Relaxed point defects in Cu3Si (P63/mmc)

Each is one defect in a periodic cell, named by the atoms that it adds and removes. Nearby atoms may have rearranged, and its site needn't be the most stable one. Unless it was free, the lattice is the bulk crystal's, which may come from another functional.

One interstitial Cu atom (Cu55Si18), relaxed in r2SCAN with the lattice free:
73
Lattice="-0.0221 -8.9701 -0.0001 7.7794 -4.4659 0.0001 -0.0002 -0.0001 12.3151" pbc="T T T"
Cu 5.195 -10.51 0.92
Cu 1.262 -8.247 0.946
Cu 2.553 -5.981 0.947
Si 2.537 -1.51 0.941
Si 7.743 -10.461 0.979
Cu 3.85 -8.203 0.985
Cu 6.411 -8.165 1.023
Si 5.154 -6.005 1.015
Cu 1.217 -3.766 0.966
Cu 6.437 -3.774 0.977
Cu 3.872 -3.737 0.989
Cu 0.004 -1.513 1.021
Cu 3.894 -9.911 2.822
Si 2.448 -7.415 2.881
Cu 7.682 -11.933 2.975
Cu 6.449 -9.682 3.016
Cu 1.246 -5.298 3.023
Cu 3.891 -5.267 3.02
Cu 6.462 -5.287 3.044
Cu 2.523 -3.05 2.998
Si -0.005 -3.005 3.034
Si 5.132 -3.005 2.99
Cu 1.297 -9.692 3.081
Cu 4.996 -7.551 3.222
Cu 3.072 -8.704 4.642
Cu 6.288 -12.545 4.989
Cu 1.327 -3.905 5.049
Si 7.662 -10.406 5.093
Cu 5.059 -10.297 5.057
Cu 6.611 -8.189 5.082
Cu 2.656 -6.177 5.062
Cu 7.766 -5.984 5.095
Si 5.257 -5.859 5.083
Cu 3.873 -3.796 5.092
Si 2.46 -1.811 5.143
Cu 0.893 -8.117 5.197
Cu 4.463 -7.789 6.117
Cu 6.532 -4.861 7.037
Si 5.129 -11.868 7.141
Cu 1.3 -5.282 7.142
Si 0.287 -3.065 7.091
Cu 1.27 -0.778 7.139
Cu 7.669 -11.747 7.245
Cu 3.735 -9.849 7.152
Cu 6.337 -9.56 7.177
Si 2.394 -7.511 7.151
Cu 3.97 -5.418 7.172
Cu 2.667 -3.131 7.185
Cu 5.951 -7.042 7.592
Cu 3.991 -8.132 9.012
Cu 5.109 -10.456 9.218
Cu 1.297 -8.269 9.19
Si -0.015 -5.977 9.244
Cu 2.565 -6.033 9.214
Cu 7.694 -5.999 9.153
Cu 3.914 -3.758 9.211
Cu 1.329 -3.739 9.236
Si 2.554 -1.528 9.2
Cu 6.442 -12.649 9.259
Cu 6.585 -8.357 9.412
Si 5.147 -5.858 9.353
Cu 3.814 -9.664 11.211
Si 2.572 -7.496 11.219
Cu 5.128 -7.465 11.249
Cu 1.249 -5.251 11.245
Cu 1.257 -0.79 11.213
Cu 6.453 -9.784 11.314
Cu -0.001 -7.491 11.257
Si 7.767 -7.448 11.293
Cu 3.852 -5.231 11.287
Cu 6.46 -5.246 11.288
Cu 2.601 -2.966 11.268
Si 5.158 -2.996 11.255
